Relaxed structures: Fm-3m LiCl(100) on Fm-3m SrSe(100)

8 cells of LiCl(100) on 5 of SrSe(100), with [010] along [01-3]; the film is strained by −2.8% and −2.8% in the plane and +2.2% along its normal. The learned potential PET-MAD placed the film on the substrate, for up to three pairs of terminations. DFT then relaxed up to 6 Å on each side of the interface, with the rest of the substrate held and the rest of the film rigid, and the same atoms of each slab alone.

The interface (64 Cl, 64 Li, 30 Se and 30 Sr atoms), relaxed in r2SCAN+rVV10:
188
Lattice="4.4203 8.8405 0 -8.8405 4.4203 0 0 0 50.4" pbc="T T F"
Se 0.001 0.004 6.612
Se -4.42 4.425 6.612
Se 0.001 4.425 6.612
Se -4.42 8.845 6.612
Se 0.001 8.845 6.612
Sr -2.209 2.214 6.693
Sr -6.629 6.634 6.693
Sr -2.209 6.634 6.693
Sr 2.212 6.634 6.693
Sr -2.209 11.054 6.693
Sr -8.835 4.425 9.731
Sr -4.415 4.425 9.731
Sr 0.005 4.425 9.731
Sr -4.415 8.845 9.731
Sr 0.005 8.845 9.731
Se -2.21 2.214 9.756
Se -6.63 6.634 9.756
Se -2.21 6.634 9.756
Se 2.211 6.634 9.756
Se -2.21 11.054 9.756
Se 0 0 12.867
Sr -2.21 2.21 12.867
Se -4.42 4.42 12.867
Se 0 4.42 12.867
Sr -6.63 6.63 12.867
Sr -2.21 6.63 12.867
Sr 2.21 6.63 12.867
Se -4.42 8.841 12.867
Se 0 8.841 12.867
Sr -2.21 11.051 12.867
Sr 0 0 15.993
Se -2.21 2.21 15.993
Sr -4.42 4.42 15.993
Sr 0 4.42 15.993
Se -6.63 6.63 15.993
Se -2.21 6.63 15.993
Se 2.21 6.63 15.993
Sr -4.42 8.841 15.993
Sr 0 8.841 15.993
Se -2.21 11.051 15.993
Sr -2.216 2.213 19.12
Se -4.425 4.423 19.113
Se -0.001 4.418 19.1
Sr -6.636 6.621 19.121
Sr -2.207 6.635 19.12
Sr 2.215 6.624 19.121
Se -4.417 8.834 19.115
Se 0.004 8.843 19.114
Se 4.415 8.834 19.113
Sr -2.21 11.047 19.114
Se -2.235 2.242 22.236
Sr -0.001 4.416 22.152
Sr -4.437 4.453 22.202
Se -6.669 6.604 22.238
Se 2.233 6.591 22.237
Se -2.178 6.652 22.235
Sr -4.404 8.803 22.205
Sr 4.385 8.819 22.201
Sr 0.034 8.854 22.204
Se -2.209 11.049 22.23
Li -2.203 11.069 24.789
Cl -5.391 4.431 25.32
Cl -3.42 8.873 25.331
Cl -0.001 9.853 25.336
Cl -4.399 12.303 25.315
Li -7.603 5.633 25.634
Cl -1.02 2.251 25.725
Li -3.223 3.226 25.659
Cl -2.184 5.482 25.734
Cl 1.047 6.649 25.731
Li -4.401 6.65 25.721
Li -1.204 7.683 25.676
Cl -6.626 7.835 25.721
Li 2.225 8.871 25.721
Li -5.594 10.086 25.654
Li 0.018 4.451 26.013
Li -1.074 2.215 28.197
Cl -3.33 3.3 28.211
Li -5.509 4.398 28.234
Cl -7.68 5.524 28.204
Li -2.22 5.534 28.206
Cl -4.408 6.656 28.213
Li 1.103 6.681 28.206
Li -6.595 7.777 28.199
Cl -1.134 7.789 28.215
Li -3.308 8.915 28.226
Cl 2.225 8.868 28.213
Cl -5.486 10.014 28.209
Li -0.037 9.969 28.218
Cl -2.198 11.077 28.171
Li -4.358 12.188 28.235
Cl 0.015 4.446 28.359
Cl -1.093 2.236 30.822
Li -3.303 3.341 30.822
Cl -5.513 4.447 30.822
Li 0.013 4.447 30.822
Li -7.723 5.552 30.822
Cl -2.197 5.552 30.822
Li -4.408 6.657 30.822
Cl 1.118 6.657 30.822
Cl -6.618 7.762 30.822
Li -1.093 7.762 30.822
Cl -3.303 8.867 30.822
Li 2.223 8.867 30.822
Li -5.513 9.972 30.822
Cl 0.013 9.972 30.822
Li -2.197 11.077 30.822
Cl -4.408 12.182 30.822
Li -1.093 2.236 33.419
Cl -3.303 3.341 33.419
Li -5.513 4.447 33.419
Cl 0.013 4.447 33.419
Cl -7.723 5.552 33.419
Li -2.197 5.552 33.419
Cl -4.408 6.657 33.419
Li 1.118 6.657 33.419
Li -6.618 7.762 33.419
Cl -1.093 7.762 33.419
Li -3.303 8.867 33.419
Cl 2.223 8.867 33.419
Cl -5.513 9.972 33.419
Li 0.013 9.972 33.419
Cl -2.197 11.077 33.419
Li -4.408 12.182 33.419
Cl -1.093 2.236 36.015
Li -3.303 3.341 36.015
Cl -5.513 4.447 36.015
Li 0.013 4.447 36.015
Li -7.723 5.552 36.015
Cl -2.197 5.552 36.015
Li -4.408 6.657 36.015
Cl 1.118 6.657 36.015
Cl -6.618 7.762 36.015
Li -1.093 7.762 36.015
Cl -3.303 8.867 36.015
Li 2.223 8.867 36.015
Li -5.513 9.972 36.015
Cl 0.013 9.972 36.015
Li -2.197 11.077 36.015
Cl -4.408 12.182 36.015
Li -1.093 2.236 38.611
Cl -3.303 3.341 38.611
Li -5.513 4.447 38.611
Cl 0.013 4.447 38.611
Cl -7.723 5.552 38.611
Li -2.197 5.552 38.611
Cl -4.408 6.657 38.611
Li 1.118 6.657 38.611
Li -6.618 7.762 38.611
Cl -1.093 7.762 38.611
Li -3.303 8.867 38.611
Cl 2.223 8.867 38.611
Cl -5.513 9.972 38.611
Li 0.013 9.972 38.611
Cl -2.197 11.077 38.611
Li -4.408 12.182 38.611
Cl -1.092 2.234 41.176
Li -3.297 3.343 41.243
Cl -5.513 4.444 41.176
Li 0.019 4.448 41.243
Cl -2.197 5.549 41.176
Li -7.717 5.553 41.243
Li -4.402 6.659 41.243
Cl 1.118 6.654 41.176
Cl -6.618 7.76 41.176
Li -1.087 7.764 41.243
Cl -3.303 8.865 41.176
Li 2.229 8.869 41.243
Li -5.507 9.974 41.243
Cl 0.013 9.97 41.176
Li -2.192 11.079 41.243
Cl -4.408 12.18 41.176
Li -1.09 2.236 43.632
Li -5.51 4.446 43.632
Li -2.195 5.551 43.632
Li 1.12 6.656 43.632
Li -6.615 7.761 43.632
Li -3.3 8.866 43.632
Li 0.015 9.971 43.632
Li -4.405 12.181 43.632
Cl -3.301 3.338 43.819
Cl 0.014 4.444 43.819
Cl -7.721 5.549 43.819
Cl -4.406 6.654 43.819
Cl -1.091 7.759 43.819
Cl 2.224 8.864 43.819
Cl -5.511 9.969 43.819
Cl -2.196 11.074 43.819

The strained slab of Fm-3m LiCl(100) alone (64 Cl and 64 Li atoms), relaxed in r2SCAN+rVV10:
128
Lattice="4.4203 8.8405 0 -8.8405 4.4203 0 0 0 32" pbc="T T F"
Cl -1.091 2.236 6.893
Cl -5.513 4.448 6.891
Cl -2.199 5.552 6.893
Cl 1.114 6.655 6.892
Cl -6.615 7.762 6.895
Cl -3.3 8.871 6.893
Cl 0.016 9.97 6.899
Cl -4.409 12.18 6.892
Li -3.302 3.343 7.092
Li 0.013 4.442 7.09
Li -7.723 5.549 7.092
Li -4.401 6.655 7.092
Li -1.091 7.761 7.094
Li 2.219 8.869 7.089
Li -5.511 9.97 7.093
Li -2.193 11.075 7.093
Li -1.091 2.237 9.454
Cl -3.302 3.341 9.542
Li -5.513 4.443 9.454
Cl 0.013 4.446 9.542
Cl -7.722 5.552 9.54
Li -2.196 5.551 9.463
Cl -4.407 6.655 9.541
Li 1.119 6.656 9.455
Li -6.618 7.759 9.453
Cl -1.091 7.762 9.541
Li -3.305 8.864 9.454
Cl 2.224 8.868 9.543
Cl -5.511 9.972 9.541
Li 0.012 9.968 9.475
Cl -2.198 11.075 9.539
Li -4.409 12.184 9.457
Cl -1.093 2.238 12.112
Li -3.303 3.343 12.112
Cl -5.513 4.448 12.112
Li 0.012 4.448 12.112
Li -7.723 5.553 12.112
Cl -2.198 5.553 12.112
Li -4.408 6.658 12.112
Cl 1.117 6.658 12.112
Cl -6.618 7.763 12.112
Li -1.093 7.763 12.112
Cl -3.303 8.868 12.112
Li 2.222 8.868 12.112
Li -5.513 9.973 12.112
Cl 0.012 9.973 12.112
Li -2.198 11.079 12.112
Cl -4.408 12.184 12.112
Li -1.093 2.238 14.708
Cl -3.303 3.343 14.708
Li -5.513 4.448 14.708
Cl 0.012 4.448 14.708
Cl -7.723 5.553 14.708
Li -2.198 5.553 14.708
Cl -4.408 6.658 14.708
Li 1.117 6.658 14.708
Li -6.618 7.763 14.708
Cl -1.093 7.763 14.708
Li -3.303 8.868 14.708
Cl 2.222 8.868 14.708
Cl -5.513 9.973 14.708
Li 0.012 9.973 14.708
Cl -2.198 11.079 14.708
Li -4.408 12.184 14.708
Cl -1.093 2.238 17.305
Li -3.303 3.343 17.305
Cl -5.513 4.448 17.305
Li 0.012 4.448 17.305
Li -7.723 5.553 17.305
Cl -2.198 5.553 17.305
Li -4.408 6.658 17.305
Cl 1.117 6.658 17.305
Cl -6.618 7.763 17.305
Li -1.093 7.763 17.305
Cl -3.303 8.868 17.305
Li 2.222 8.868 17.305
Li -5.513 9.973 17.305
Cl 0.012 9.973 17.305
Li -2.198 11.079 17.305
Cl -4.408 12.184 17.305
Li -1.093 2.238 19.901
Cl -3.303 3.343 19.901
Li -5.513 4.448 19.901
Cl 0.012 4.448 19.901
Cl -7.723 5.553 19.901
Li -2.198 5.553 19.901
Cl -4.408 6.658 19.901
Li 1.117 6.658 19.901
Li -6.618 7.763 19.901
Cl -1.093 7.763 19.901
Li -3.303 8.868 19.901
Cl 2.222 8.868 19.901
Cl -5.513 9.973 19.901
Li 0.012 9.973 19.901
Cl -2.198 11.079 19.901
Li -4.408 12.184 19.901
Cl -1.093 2.236 22.466
Li -3.297 3.345 22.533
Cl -5.513 4.446 22.466
Li 0.018 4.45 22.533
Li -7.717 5.555 22.533
Cl -2.198 5.551 22.466
Li -4.402 6.66 22.533
Cl 1.117 6.656 22.466
Cl -6.618 7.761 22.466
Li -1.087 7.765 22.533
Cl -3.303 8.866 22.466
Li 2.228 8.87 22.533
Li -5.507 9.975 22.533
Cl 0.012 9.971 22.466
Li -2.192 11.081 22.533
Cl -4.408 12.181 22.466
Li -1.09 2.237 24.921
Li -5.511 4.447 24.921
Li -2.195 5.552 24.921
Li 1.12 6.658 24.921
Li -6.616 7.763 24.921
Li -3.3 8.868 24.921
Li 0.015 9.973 24.921
Li -4.406 12.183 24.921
Cl -3.301 3.34 25.109
Cl 0.014 4.445 25.109
Cl -7.722 5.55 25.109
Cl -4.406 6.655 25.109
Cl -1.091 7.76 25.109
Cl 2.224 8.866 25.109
Cl -5.511 9.97 25.109
Cl -2.196 11.076 25.109
